Relaxed surfaces of RbTaSBr4 (C2)

Miller indices refer to the conventional cell with roughly a = 14.3 Å, b = 5.2 Å, c = 7.6 Å, beta = 106.4°. A slab's termination, or an adsorbate's site, needn't be the most stable one. Unless it was free, the lattice is the bulk crystal's, which may come from another functional.

A (100) slab (12 Br, 3 Rb, 3 S and 3 Ta atoms), relaxed in r2SCAN+rVV10:
21
Lattice="5.0381 0 0 0 7.306 0 0 0 30.7233" pbc="T T F"
Br 2.531 5.117 7.804
Br 2.537 1.358 7.881
Ta 2.115 6.845 9.595
S 4.987 6.858 9.62
Rb 5.026 3.208 9.703
Br 2.534 5.071 11.344
Br 2.541 1.29 11.408
Br 0.022 3.164 13.552
Br 0.02 6.707 13.651
Rb 2.51 1.247 15.362
S 2.469 4.9 15.362
Ta 4.635 4.9 15.362
Br 0.02 3.093 17.072
Br 0.022 6.636 17.171
Br 2.541 1.203 19.316
Br 2.534 4.729 19.379
Rb 5.026 6.592 21.02
S 4.987 2.942 21.104
Ta 2.115 2.954 21.128
Br 2.537 1.135 22.842
Br 2.531 4.683 22.919

A (100) slab (16 Br, 4 Rb, 4 S and 4 Ta atoms), relaxed in r2SCAN+rVV10 with the first 10 atoms held:
28
Lattice="5.0381 0 0 0 7.306 0 0 0 36.3256" pbc="T T F"
Rb 2.508 1.247 15.362
S 2.467 4.9 15.362
Ta 4.623 4.9 15.362
Br 0.016 3.082 17.041
Br 0.026 6.611 17.171
Br 2.545 1.169 19.155
Br 2.535 4.697 19.285
Ta 2.104 2.88 20.964
S 4.986 2.88 20.964
Rb 5.027 6.533 20.964
Br 2.522 5.135 7.804
Br 2.528 1.377 7.881
Ta 2.106 6.863 9.594
S 4.978 6.876 9.62
Rb 5.018 3.225 9.703
Br 2.526 5.088 11.343
Br 2.533 1.307 11.408
Br 0.015 3.174 13.539
Br 0.012 6.714 13.658
Br 2.531 1.066 22.668
Br 2.534 4.606 22.786
Br 0.014 6.473 24.917
Br 0.007 2.691 24.983
Rb 2.499 4.555 26.622
S 2.459 0.904 26.706
Ta 4.625 0.917 26.731
Br 0.009 6.403 28.445
Br 0.003 2.645 28.522
